Relaxed point defects in Ca11Si9As16 (P1)

Each is one defect in a periodic cell, named by the atoms that it adds and removes. Nearby atoms may have rearranged, and its site needn't be the most stable one. Unless it was free, the lattice is the bulk crystal's, which may come from another functional.

Si in place of one Ca atom (As48Ca32Si28, charge +2), loosely relaxed in r2SCAN:
108
Lattice="9.7833 -6.7796 0.0372 -11.5728 -6.787 -0.0237 -0.038 0.0327 -17.5772" pbc="T T T"
As -2.103 -8.592 -17.551
Ca -4.485 -6.804 -17.565
Ca -2.304 -3.526 -17.569
Ca 4.804 -3.527 -17.554
As 2.361 -1.82 -17.56
Ca -0.031 -0.044 -17.569
Ca 0.34 -10.311 -17.546
As 5.031 -8.591 -17.523
As -6.944 -5.123 -17.417
As 0.193 -5.122 -17.418
As 7.296 -5.124 -17.386
Si -3.54 -9.962 -16.336
Si 3.58 -9.958 -16.307
Si 0.921 -3.18 -16.331
Ca -7.955 -7.051 -15.394
Ca -0.833 -7.033 -15.374
As -5.379 -8.781 -15.328
As 1.735 -8.776 -15.308
Ca 6.291 -7.039 -15.345
As -0.922 -1.996 -15.317
As -0.62 -11.947 -15.113
As -3.282 -5.158 -15.13
As 3.839 -5.145 -15.116
Si -2.489 -10.66 -14.379
Si -5.148 -3.869 -14.383
Si 1.971 -3.861 -14.364
Si 1.065 -10.651 -14.027
Si -1.6 -3.869 -14.026
Si 5.519 -3.857 -14.008
As -6.857 -5.147 -13.288
As 0.276 -5.14 -13.268
As 7.391 -5.144 -13.252
As -1.84 -8.781 -13.081
As 5.304 -8.764 -13.059
As 2.627 -1.976 -13.061
Ca -4.424 -7.03 -13.014
Ca 2.708 -7.015 -13.03
Ca 0.046 -0.246 -13.018
Si 0.015 -9.938 -12.072
Si -2.653 -3.2 -12.052
Si 4.494 -3.135 -12.041
As 3.716 -5.081 -10.972
As -0.684 -11.861 -10.931
Ca -3.262 -10.274 -10.861
Ca -8.016 -6.77 -10.91
Ca -0.991 -6.753 -10.923
Ca 6.186 -6.73 -10.897
As -3.461 -5.121 -10.936
Ca -5.898 -3.477 -10.931
Ca 1.209 -3.493 -10.85
As -5.702 -8.513 -10.803
As 1.397 -8.545 -10.832
As -1.262 -1.776 -10.826
Ca -1.917 -13.462 -8.763
Ca 2.525 -6.655 -8.808
Ca 0.32 -10.25 -8.676
As 0.07 -5.132 -8.658
Ca -2.396 -3.516 -8.709
Ca 4.735 -3.445 -8.693
As 7.212 -5.074 -8.579
As 4.928 -8.491 -8.546
As -9.213 -8.35 -8.525
As -2.334 -8.395 -8.525
Si -4.377 -6.637 -8.336
As -6.574 -4.865 -8.284
Si -0.651 -7.002 -7.595
Si 6.523 -6.998 -7.526
Si -7.662 -6.856 -7.511
Si 3.499 -9.335 -6.811
Si 1.046 -2.569 -6.665
Si -3.433 -9.578 -6.622
As -5.765 -8.142 -6.629
As 1.238 -8.283 -6.492
As -1.389 -1.473 -6.532
As -0.945 -11.776 -6.367
As -3.521 -5.184 -6.415
As 3.538 -5.062 -6.392
Si -1.645 -6.427 -5.572
Si 5.385 -6.368 -5.619
Si -8.811 -6.232 -5.602
Si 1.859 -6.288 -5.282
Si 8.955 -6.296 -5.261
Si -5.263 -6.306 -5.2
As 4.583 -8.451 -4.692
As 2.037 -1.475 -4.584
As -2.421 -8.371 -4.473
As -0.016 -5.125 -4.489
Ca -6.866 -10.027 -4.374
As 7.049 -5.164 -4.45
As -7.11 -5.064 -4.432
Ca -2.422 -3.286 -4.357
Ca 0.204 -10.054 -4.236
Si 2.868 -7.165 -3.389
Si 0.212 -0.316 -3.381
Si -4.204 -7.14 -3.327
As -3.424 -5.194 -2.276
As 3.712 -5.248 -2.318
As -0.783 -12 -2.231
As -5.654 -8.521 -2.151
As -1.18 -1.75 -2.192
Ca -3.262 -10.32 -2.111
As 1.478 -8.511 -2.118
Ca -8.069 -6.778 -2.079
Ca -0.946 -6.788 -2.064
Ca -5.918 -3.532 -2.099
Ca 1.215 -3.545 -2.125
Ca 6.201 -6.781 -2.006
Ca 2.688 -6.833 0.013

Si in place of one Ca atom (As48Ca32Si28, charge +4), loosely relaxed in r2SCAN:
108
Lattice="9.7833 -6.7796 0.0372 -11.5728 -6.787 -0.0237 -0.038 0.0327 -17.5772" pbc="T T T"
Ca -0.025 -0.012 -17.574
As -2.11 -8.515 -17.538
Ca -4.508 -6.8 -17.474
As -6.898 -4.98 -17.459
Ca -2.252 -3.488 -17.533
Ca 4.794 -3.521 -17.542
As 0.163 -5.141 -17.449
As 7.305 -5.102 -17.432
Si -3.543 -9.949 -16.353
Si 0.935 -3.182 -16.358
Si 3.534 -9.882 -16.135
Ca -7.982 -7.102 -15.378
Ca -0.863 -6.988 -15.355
Ca 6.33 -7.028 -15.352
As -5.385 -8.786 -15.326
As 1.674 -8.727 -15.286
As -0.902 -1.997 -15.328
As -0.6 -11.938 -15.144
As 3.846 -5.194 -15.138
As -3.291 -5.117 -15.129
Si -2.475 -10.646 -14.402
Si 1.965 -3.904 -14.393
Si -5.133 -3.869 -14.302
Si 1.052 -10.65 -14.016
Si 5.52 -3.891 -14.032
Si -1.589 -3.849 -14.018
As -6.864 -5.165 -13.321
As 7.405 -5.154 -13.287
As 0.264 -5.149 -13.273
As -1.808 -8.764 -13.114
As 2.611 -2.029 -13.091
As 5.298 -8.749 -13.031
Ca -4.408 -7.03 -13.048
Ca 2.702 -7.027 -12.996
Ca 0.064 -0.257 -13.039
Si 0.016 -9.952 -12.057
Si -2.643 -3.153 -12.055
Si 4.461 -3.188 -12.078
As -0.731 -11.889 -11
Ca -3.205 -10.244 -10.958
As -3.413 -5.097 -10.994
As 3.692 -5.11 -10.972
As -5.705 -8.578 -10.889
Ca -8.066 -6.798 -10.917
Ca -0.947 -6.776 -10.917
Ca 6.155 -6.719 -10.891
As 1.406 -8.567 -10.82
Ca -5.916 -3.521 -10.849
Ca 1.166 -3.534 -10.83
As -1.265 -1.736 -10.825
Ca -1.865 -13.446 -8.768
Ca -4.547 -6.751 -8.778
Ca 0.346 -10.309 -8.675
Ca 2.489 -6.695 -8.701
Ca -2.398 -3.475 -8.682
Ca 4.633 -3.464 -8.747
As -4.313 -11.669 -8.637
As -6.985 -5.181 -8.65
As -0.019 -5.218 -8.586
As 2.229 -1.744 -8.576
As 4.984 -8.389 -8.504
As -2.255 -8.732 -8.351
Si -7.751 -7.088 -7.633
Si 6.537 -6.888 -7.554
Si -0.67 -7.117 -7.433
Si -3.93 -9.904 -6.967
Si 0.955 -2.753 -6.658
As -1.434 -1.377 -6.553
Si 3.809 -9.36 -6.542
As -5.898 -8.386 -6.469
As -0.778 -11.868 -6.391
As 1.277 -8.287 -6.441
As -3.568 -5.103 -6.375
As 3.412 -4.917 -6.337
Si 5.44 -6.032 -5.727
Si -8.742 -6.42 -5.647
Si -1.728 -6.372 -5.512
Si -2.517 -13.018 -5.343
Si -5.272 -6.329 -5.311
Si 1.853 -6.353 -5.194
As -4.266 -11.388 -4.949
As 4.952 -8.055 -4.608
As -7.13 -5.145 -4.537
As 1.923 -1.534 -4.521
As -0.024 -5.139 -4.403
Ca -2.44 -3.196 -4.371
Ca 0.275 -10.086 -4.284
As -2.444 -8.209 -4.241
Ca 4.537 -3.19 -4.182
Si 3.114 -7.146 -3.388
Si 0.174 -0.263 -3.36
Si -4.351 -7.067 -3.322
As -3.816 -4.896 -2.263
As -0.807 -11.937 -2.228
As 2.186 -8.997 -2.222
Ca -8.125 -6.74 -2.177
As 3.7 -5.217 -2.196
As -1.226 -1.688 -2.157
Ca -3.254 -10.187 -2.127
As -5.711 -8.442 -2.059
Ca 6.198 -6.722 -2.058
Ca 1.183 -3.505 -2.142
Ca -1.16 -6.643 -2.044
Si -5.75 -3.613 -1.453
Ca 0.319 -10.299 0.013
As 5.048 -8.744 0.012
Ca 2.671 -6.844 0.015
As 2.397 -1.833 -0.001

Si in place of one Ca atom (As48Ca32Si28, charge -2), relaxed in r2SCAN:
108
Lattice="9.7833 -6.7796 0.0372 -11.5728 -6.787 -0.0237 -0.038 0.0327 -17.5772" pbc="T T T"
Ca 2.644 -6.757 -17.556
Ca -0.037 -0.005 -17.571
As -2.104 -8.551 -17.532
As 5.021 -8.558 -17.517
As 2.347 -1.783 -17.536
As -6.948 -5.095 -17.428
As 0.166 -5.104 -17.442
As 7.292 -5.088 -17.393
Si 0.902 -3.167 -16.353
Si -3.545 -9.933 -16.336
Si 3.576 -9.934 -16.313
Ca -7.959 -7.017 -15.39
Ca -0.842 -7.003 -15.374
Ca 6.28 -7.012 -15.35
As -5.388 -8.754 -15.312
As 1.724 -8.756 -15.306
As -0.93 -1.971 -15.324
As -0.632 -11.91 -15.124
As -3.296 -5.127 -15.138
As 3.816 -5.131 -15.147
Si -2.507 -10.63 -14.369
Si 1.939 -3.855 -14.385
Si -5.171 -3.849 -14.38
Si 1.056 -10.629 -14.012
Si 5.496 -3.853 -14.023
Si -1.611 -3.838 -14.033
As -6.86 -5.125 -13.274
As 0.251 -5.131 -13.264
As 7.37 -5.132 -13.255
As -1.831 -8.753 -13.09
As 5.273 -8.748 -13.059
As 2.605 -1.981 -13.106
Ca -4.401 -7.006 -12.98
Ca 2.715 -7.004 -13.028
Ca 0.06 -0.205 -13.012
Si 0.009 -9.924 -12.053
Si -2.664 -3.153 -12.069
Si 4.452 -3.157 -12.063
As 3.685 -5.098 -10.979
As -0.695 -11.834 -10.919
Ca -3.259 -10.255 -10.86
As -5.719 -8.567 -10.865
As 1.437 -8.534 -10.872
Ca -8.038 -6.795 -10.862
As -3.402 -5.077 -10.949
Ca 1.206 -3.447 -10.852
As -1.266 -1.722 -10.877
Ca 6.131 -6.76 -10.813
Ca -0.953 -6.741 -10.796
Ca -5.89 -3.492 -10.807
Ca -1.882 -13.455 -8.729
As -2.554 -8.31 -8.719
Ca 2.456 -6.737 -8.673
Ca 4.735 -3.468 -8.7
Ca -2.424 -3.438 -8.704
Ca 0.234 -10.045 -8.578
As -6.907 -5.21 -8.604
As 7.231 -5.057 -8.607
As 2.262 -1.717 -8.643
As 4.947 -8.445 -8.488
As 0.102 -4.902 -8.545
Si -4.646 -6.589 -8.352
Si -0.592 -7.11 -7.749
Si -7.796 -7.057 -7.52
Si 6.527 -7.012 -7.507
Si -3.347 -9.817 -7.05
Si 0.88 -3.024 -6.964
As -5.799 -8.184 -6.673
As -1.397 -1.468 -6.526
Si 3.796 -9.552 -6.373
As 1.582 -8.464 -6.397
As -3.56 -5.187 -6.431
As -0.903 -11.825 -6.33
As 3.562 -5.046 -6.334
Si -1.65 -6.525 -5.725
Si -8.839 -6.377 -5.573
Si 5.455 -6.309 -5.571
Si 1.899 -6.388 -5.287
Si -5.276 -6.343 -5.23
Si 9.001 -6.308 -5.212
As -0.018 -5.186 -4.582
As -7.121 -5.098 -4.49
As 7.126 -5.071 -4.456
As -2.407 -8.371 -4.434
As 4.778 -8.272 -4.391
As 2.059 -1.531 -4.376
Ca -6.862 -9.983 -4.343
Ca 0.222 -10.025 -4.262
Ca -2.388 -3.303 -4.35
Si -4.155 -7.128 -3.354
Si 2.924 -7.062 -3.312
Si 0.276 -0.317 -3.332
As -3.446 -5.154 -2.267
As -0.787 -11.944 -2.192
Ca -0.974 -6.779 -2.17
As 3.707 -5.138 -2.218
Ca 1.206 -3.498 -2.178
As -1.189 -1.713 -2.154
Ca -3.246 -10.258 -2.148
As -5.632 -8.473 -2.13
As 1.498 -8.461 -2.101
Ca -8.096 -6.774 -2.139
Ca 6.189 -6.746 -2.087
Ca -5.925 -3.496 -2.147
Ca 0.383 -10.303 0.007
Ca -4.446 -6.798 -0.003
Ca -2.273 -3.523 -0.022
Ca 4.845 -3.509 0.009

Si in place of one Ca atom (As48Ca32Si28, charge -4), relaxed in r2SCAN:
108
Lattice="9.7833 -6.7796 0.0372 -11.5728 -6.787 -0.0237 -0.038 0.0327 -17.5772" pbc="T T T"
Ca -2.329 -3.486 -17.556
Ca 0.325 -10.256 -17.538
As -2.134 -8.558 -17.531
As 5 -8.58 -17.465
Ca -4.506 -6.764 -17.528
Ca 2.607 -6.786 -17.506
Ca 9.728 -6.755 -17.497
As -6.952 -5.076 -17.469
Ca 4.79 -3.446 -17.526
As 2.344 -1.744 -17.483
As 0.153 -5.083 -17.42
As 7.259 -5.083 -17.385
Si -3.61 -9.903 -16.314
Si 0.89 -3.144 -16.339
Si 3.507 -9.946 -16.244
As 1.657 -8.68 -15.35
As -5.409 -8.694 -15.317
Ca -0.907 -7.025 -15.334
Ca 6.262 -7.011 -15.329
Ca -7.948 -6.833 -15.306
As -0.946 -1.955 -15.3
As -0.76 -11.901 -15.171
As -3.275 -5.148 -15.143
As 3.807 -5.11 -15.114
Si -2.551 -10.594 -14.36
Si 1.918 -3.845 -14.371
Si -5.203 -3.995 -14.349
Si 1.165 -10.787 -14.231
Si -6.084 -10.562 -14.072
Si -1.64 -3.859 -14.059
As 0.236 -5.119 -13.248
As 7.305 -5.092 -13.241
As 5.22 -8.809 -13.065
Ca 2.685 -7.019 -13.052
As -6.424 -5.544 -13.071
As 2.558 -1.938 -13.123
Ca 0.01 -0.165 -13.059
As -1.761 -8.802 -13.045
Si -4.43 -6.846 -12.477
Si 0.116 -10.046 -12.248
Si -2.697 -3.153 -12.102
Si 4.419 -3.081 -12.105
As -0.735 -11.869 -10.993
As 3.711 -5.034 -10.987
Ca -3.228 -10.227 -10.91
As 1.474 -8.618 -10.931
As -5.693 -8.508 -10.887
Ca -8.092 -6.753 -10.914
As -3.305 -5.113 -10.905
Ca 1.195 -3.431 -10.868
As -1.297 -1.739 -10.892
Ca -0.934 -6.856 -10.825
Ca 6.119 -6.751 -10.828
Ca -5.878 -3.579 -10.846
Ca -1.878 -13.459 -8.771
Ca 0.253 -10.133 -8.69
As -2.34 -8.517 -8.675
Ca 2.457 -6.754 -8.73
Ca -4.631 -6.685 -8.705
Ca -2.403 -3.403 -8.655
Ca 4.731 -3.446 -8.684
As 2.282 -1.721 -8.664
As -7.104 -5.132 -8.638
As 7.229 -5.047 -8.598
As 4.941 -8.446 -8.501
As 0.128 -4.872 -8.545
Si -0.532 -7.076 -7.716
Si -7.774 -7.055 -7.539
Si 6.521 -7.017 -7.508
Si -3.616 -9.728 -7.034
Si 0.888 -3.021 -7.034
As -5.9 -8.279 -6.51
As -1.385 -1.461 -6.532
Si 3.725 -9.556 -6.42
As 1.488 -8.405 -6.412
As -3.504 -5.121 -6.369
As -0.879 -11.867 -6.343
As 3.573 -5.063 -6.344
Si -1.627 -6.483 -5.69
Si -8.817 -6.399 -5.568
Si 5.455 -6.331 -5.563
Si 1.902 -6.36 -5.267
Si -5.227 -6.334 -5.265
Si 9.01 -6.317 -5.2
As 0.004 -5.169 -4.532
As -7.105 -5.095 -4.509
As -2.397 -8.341 -4.41
As 4.745 -8.294 -4.409
As 7.118 -5.116 -4.413
Ca 0.202 -10.032 -4.269
Ca -2.381 -3.291 -4.31
Ca 4.666 -3.241 -4.251
As 2.071 -1.517 -4.324
Si -4.16 -7.108 -3.345
Si 2.916 -7.069 -3.303
Si 0.278 -0.314 -3.308
As -0.801 -11.923 -2.19
As -3.446 -5.151 -2.234
As 3.686 -5.158 -2.179
Ca -3.27 -10.251 -2.127
As -5.638 -8.454 -2.127
As 1.485 -8.468 -2.115
Ca -8.099 -6.756 -2.109
Ca -0.983 -6.774 -2.128
Ca -5.922 -3.489 -2.127
Ca 1.204 -3.475 -2.122
As -1.191 -1.699 -2.127
Ca 6.161 -6.768 -2.02

Si in place of one Ca atom (As48Ca32Si28, charge +1, atomic moments summing to 0.5 μB), loosely relaxed in r2SCAN:
108
Lattice="9.7833 -6.7796 0.0372 -11.5728 -6.787 -0.0237 -0.038 0.0327 -17.5772" pbc="T T T"
Ca 0.343 -10.299 -17.553
Ca -4.484 -6.799 -17.568
Ca -2.311 -3.515 -17.573
Ca 4.801 -3.516 -17.556
As 2.357 -1.803 -17.552
Ca -0.033 -0.028 -17.569
As -2.103 -8.586 -17.546
As 5.027 -8.58 -17.525
As -6.943 -5.116 -17.431
As 0.183 -5.114 -17.418
As 7.291 -5.118 -17.395
Si -3.542 -9.961 -16.337
Si 3.58 -9.953 -16.315
Si 0.918 -3.173 -16.331
Ca -7.954 -7.042 -15.392
Ca -0.836 -7.029 -15.372
As -5.379 -8.775 -15.325
As 1.734 -8.77 -15.308
Ca 6.287 -7.029 -15.349
As -0.926 -1.99 -15.317
As -0.62 -11.937 -15.116
As -3.286 -5.156 -15.134
As 3.836 -5.141 -15.118
Si -2.492 -10.654 -14.375
Si -5.154 -3.867 -14.389
Si 1.969 -3.855 -14.363
Si 1.065 -10.645 -14.023
Si -1.603 -3.866 -14.03
Si 5.518 -3.856 -14.008
As -6.856 -5.144 -13.292
As 0.273 -5.139 -13.271
As 7.391 -5.142 -13.251
As -1.838 -8.775 -13.077
As 5.298 -8.765 -13.064
As 2.63 -1.974 -13.063
Ca -4.422 -7.027 -13.004
Ca 2.709 -7.016 -13.028
Ca 0.056 -0.241 -13.018
Si 0.014 -9.939 -12.066
Si -2.655 -3.195 -12.057
Si 4.489 -3.143 -12.041
As 3.713 -5.095 -10.978
As -0.699 -11.86 -10.934
Ca 6.177 -6.751 -10.88
Ca -8 -6.741 -10.859
Ca -0.978 -6.749 -10.897
As -3.444 -5.119 -10.938
Ca -5.89 -3.489 -10.908
Ca -3.26 -10.274 -10.845
As -5.7 -8.53 -10.811
As 1.405 -8.548 -10.832
Ca 1.219 -3.496 -10.847
As -1.254 -1.777 -10.841
Ca -1.918 -13.469 -8.757
Ca 2.543 -6.677 -8.771
Ca 0.331 -10.255 -8.663
Ca -2.386 -3.508 -8.71
Ca 4.736 -3.463 -8.696
As 0.094 -5.113 -8.643
As 7.203 -5.097 -8.602
As 4.939 -8.505 -8.523
As -2.308 -8.374 -8.529
As -6.73 -5.064 -8.503
As 2.311 -1.644 -8.527
Si -4.426 -6.632 -8.384
Si -0.624 -6.999 -7.573
Si -7.7 -6.957 -7.546
Si 6.509 -7.007 -7.52
Si 3.57 -9.433 -6.703
Si -3.371 -9.585 -6.633
As -5.741 -8.174 -6.649
Si 1.007 -2.646 -6.649
As 1.257 -8.277 -6.488
As -1.394 -1.472 -6.518
As -0.926 -11.795 -6.369
As -3.554 -5.167 -6.429
As 3.547 -5.052 -6.373
Si -1.659 -6.399 -5.584
Si -8.807 -6.28 -5.628
Si 5.411 -6.339 -5.594
Si 1.863 -6.293 -5.272
Si 8.966 -6.291 -5.255
Si -5.273 -6.323 -5.23
As 4.652 -8.357 -4.56
As 2.03 -1.493 -4.556
As -2.413 -8.348 -4.474
As -7.116 -5.072 -4.479
As -0.018 -5.117 -4.477
As 7.085 -5.103 -4.464
Ca -6.87 -10.012 -4.364
Ca 0.215 -10.046 -4.256
Ca -2.428 -3.275 -4.34
Si 2.885 -7.125 -3.36
Si 0.22 -0.311 -3.374
Si -4.207 -7.13 -3.342
As -3.433 -5.19 -2.274
As 3.695 -5.199 -2.28
As -0.779 -11.984 -2.229
As -1.187 -1.727 -2.176
Ca -3.26 -10.309 -2.117
As -5.652 -8.506 -2.15
As 1.482 -8.499 -2.118
Ca -8.075 -6.773 -2.096
Ca -0.951 -6.787 -2.075
Ca 6.172 -6.777 -2.063
Ca -5.916 -3.515 -2.123
Ca 1.206 -3.522 -2.126
Ca 2.683 -6.82 0.018

Si in place of one Ca atom (As48Ca32Si28, charge -1, atomic moments summing to 0.4 μB), loosely relaxed in r2SCAN:
108
Lattice="9.7833 -6.7796 0.0372 -11.5728 -6.787 -0.0237 -0.038 0.0327 -17.5772" pbc="T T T"
Ca -4.489 -6.77 -17.577
Ca -0.043 -0.004 -17.569
As -2.106 -8.554 -17.537
As 5.018 -8.561 -17.525
As 2.345 -1.783 -17.534
As -6.953 -5.097 -17.439
As 0.17 -5.101 -17.437
As 7.286 -5.094 -17.395
Si -3.545 -9.939 -16.34
Si 3.577 -9.939 -16.319
Si 0.905 -3.167 -16.34
Ca -7.954 -7.016 -15.391
Ca -0.837 -7.006 -15.378
As -5.384 -8.756 -15.32
As 1.732 -8.753 -15.306
Ca 6.28 -7.017 -15.35
As -0.933 -1.978 -15.317
As -0.626 -11.914 -15.121
As -3.295 -5.136 -15.137
As 3.827 -5.132 -15.131
Si -2.5 -10.632 -14.373
Si 1.952 -3.855 -14.374
Si -5.164 -3.848 -14.385
Si 1.061 -10.627 -14.018
Si -1.614 -3.848 -14.025
Si 5.509 -3.847 -14.016
As -6.858 -5.124 -13.283
As 0.257 -5.133 -13.266
As 7.382 -5.131 -13.252
As -1.832 -8.754 -13.081
As 2.616 -1.978 -13.086
As 5.278 -8.75 -13.05
Ca -4.416 -7.007 -12.994
Ca 2.713 -7.007 -13.019
Ca 0.056 -0.217 -13.019
Si 0.013 -9.928 -12.055
Si -2.668 -3.171 -12.057
Si 4.477 -3.15 -12.049
As 3.707 -5.097 -10.975
As -0.693 -11.853 -10.934
Ca -8.023 -6.799 -10.876
As -3.428 -5.098 -10.938
As -1.257 -1.748 -10.864
Ca -3.243 -10.264 -10.843
As -5.692 -8.55 -10.843
As 1.418 -8.537 -10.839
Ca -0.962 -6.731 -10.824
Ca 6.165 -6.747 -10.823
Ca -5.898 -3.503 -10.837
Ca 1.21 -3.488 -10.846
Ca -1.891 -13.486 -8.738
Ca 2.523 -6.695 -8.724
Ca -2.413 -3.464 -8.703
Ca 4.757 -3.463 -8.702
Ca 0.304 -10.191 -8.623
As -2.366 -8.355 -8.642
As -6.872 -5.224 -8.616
As 7.245 -5.059 -8.581
As 0.098 -5 -8.554
As 2.279 -1.726 -8.624
As 4.945 -8.466 -8.51
Si -4.595 -6.597 -8.398
Si -0.605 -7.064 -7.614
Si -7.769 -7.066 -7.537
Si 6.52 -7.013 -7.514
Si -3.337 -9.763 -6.904
Si 0.943 -2.943 -6.838
As -5.758 -8.189 -6.67
Si 3.7 -9.503 -6.501
As 1.395 -8.331 -6.477
As -1.406 -1.479 -6.523
As -0.907 -11.827 -6.351
As -3.578 -5.159 -6.431
As 3.551 -5.033 -6.354
Si -1.684 -6.45 -5.641
Si -8.83 -6.375 -5.598
Si 5.445 -6.305 -5.582
Si 1.869 -6.325 -5.281
Si -5.282 -6.334 -5.234
Si 8.994 -6.314 -5.231
As 4.723 -8.281 -4.46
As -7.138 -5.106 -4.492
As -0.031 -5.116 -4.548
As 7.128 -5.066 -4.473
As -2.419 -8.354 -4.441
As 2.033 -1.541 -4.435
Ca -6.865 -9.986 -4.346
Ca 0.217 -10.028 -4.28
Ca -2.425 -3.273 -4.337
Si -4.184 -7.12 -3.347
Si 2.901 -7.073 -3.337
Si 0.257 -0.317 -3.345
As -3.45 -5.159 -2.267
As -0.788 -11.951 -2.209
As 3.696 -5.153 -2.242
Ca -5.93 -3.499 -2.151
Ca 1.204 -3.494 -2.154
As -1.197 -1.708 -2.154
Ca -3.254 -10.264 -2.135
As -5.644 -8.479 -2.132
As 1.484 -8.467 -2.119
Ca -8.101 -6.784 -2.138
Ca -0.975 -6.774 -2.146
Ca 6.175 -6.746 -2.092
Ca 0.379 -10.304 0.011
Ca 2.679 -6.796 0.015
Ca -2.279 -3.527 -0.012
Ca 4.839 -3.519 0.013

Si in place of one As atom (As47Ca33Si28, charge +1), loosely relaxed in r2SCAN:
108
Lattice="9.7833 -6.7796 0.0372 -11.5728 -6.787 -0.0237 -0.038 0.0327 -17.5772" pbc="T T T"
As -2.113 -8.587 -17.553
Ca -4.486 -6.792 -17.571
As 2.362 -1.798 -17.558
Ca -0.039 -0.027 -17.56
Ca 0.338 -10.288 -17.547
As 5.026 -8.577 -17.508
Ca 2.644 -6.785 -17.543
As -6.95 -5.115 -17.444
As 0.184 -5.108 -17.406
As 7.288 -5.115 -17.394
Si -3.541 -9.963 -16.336
Si 3.573 -9.955 -16.317
Si 0.922 -3.166 -16.334
Ca -7.957 -7.043 -15.395
Ca -0.84 -7.037 -15.372
As -5.385 -8.778 -15.329
As 1.734 -8.773 -15.3
Ca 6.286 -7.017 -15.345
As -0.925 -1.982 -15.323
As -0.624 -11.937 -15.118
As -3.283 -5.147 -15.147
As 3.834 -5.131 -15.114
Si -2.496 -10.654 -14.369
Si -5.156 -3.872 -14.396
Si 1.963 -3.852 -14.361
Si 1.06 -10.649 -14.02
Si -1.595 -3.863 -14.049
Si 5.519 -3.854 -14.006
As -6.854 -5.153 -13.3
As 0.268 -5.136 -13.271
As 7.383 -5.138 -13.239
As -1.843 -8.779 -13.067
As 5.292 -8.764 -13.073
As 2.623 -1.976 -13.05
Ca -4.405 -7.034 -13.048
Ca 2.705 -7.005 -13.029
Ca 0.044 -0.239 -13.027
Si 0.01 -9.945 -12.062
Si -2.645 -3.169 -12.091
Si 4.466 -3.16 -12.043
As -0.735 -11.875 -10.96
As -3.404 -5.099 -11.014
As 3.71 -5.095 -10.96
As 1.418 -8.544 -10.856
Ca -0.948 -6.763 -10.868
Ca 6.156 -6.782 -10.872
Ca -8.053 -6.717 -10.88
Ca -5.898 -3.491 -10.926
As -1.257 -1.777 -10.85
Ca -3.257 -10.303 -10.815
As -5.712 -8.539 -10.838
Ca 1.211 -3.513 -10.82
Ca -4.555 -6.669 -8.77
Ca 0.257 -10.217 -8.684
Ca 2.552 -6.712 -8.714
Ca 9.641 -6.678 -8.705
Ca -2.342 -3.508 -8.7
As 7.141 -5.187 -8.603
As 0.113 -5.133 -8.621
Ca 4.737 -3.473 -8.649
As -2.191 -8.486 -8.542
As -6.956 -4.912 -8.544
As 2.324 -1.624 -8.514
As 4.883 -8.665 -8.413
Si -0.491 -7.115 -7.575
Si -7.698 -6.912 -7.563
Si 6.468 -7.1 -7.499
Si -3.455 -9.487 -6.642
Si 3.32 -9.481 -6.615
Si 1.065 -2.603 -6.595
As -5.877 -8.194 -6.523
As -1.366 -1.494 -6.498
As -0.977 -11.736 -6.356
Si 1.197 -8.323 -6.359
As -3.443 -5.094 -6.415
As 3.56 -5.076 -6.353
Si -8.798 -6.146 -5.682
Si -1.596 -6.392 -5.639
Si 5.393 -6.391 -5.577
Si -5.18 -6.252 -5.339
Si 1.862 -6.345 -5.27
Si 8.966 -6.3 -5.249
As -6.967 -4.723 -4.862
As 4.612 -8.409 -4.554
As -9.447 -8.158 -4.58
As -2.467 -8.306 -4.512
As 0.018 -5.129 -4.469
As 7.062 -5.18 -4.431
Ca -2.415 -3.294 -4.322
Ca 4.703 -3.262 -4.313
Ca 0.113 -10.024 -4.184
Si -4.243 -7.061 -3.368
Si 0.242 -0.296 -3.373
Si 2.878 -7.127 -3.342
As -0.784 -11.977 -2.199
As -5.669 -8.459 -2.17
As -3.437 -5.178 -2.24
As 3.712 -5.215 -2.247
As -1.149 -1.732 -2.176
Ca -3.292 -10.302 -2.128
As 1.468 -8.492 -2.082
Ca -8.093 -6.755 -2.08
Ca -0.958 -6.768 -2.081
Ca -5.911 -3.486 -2.124
Ca 1.216 -3.546 -2.126
Ca 6.179 -6.804 -2.04
Ca -2.269 -3.542 -0.004
Ca 4.839 -3.549 0.01
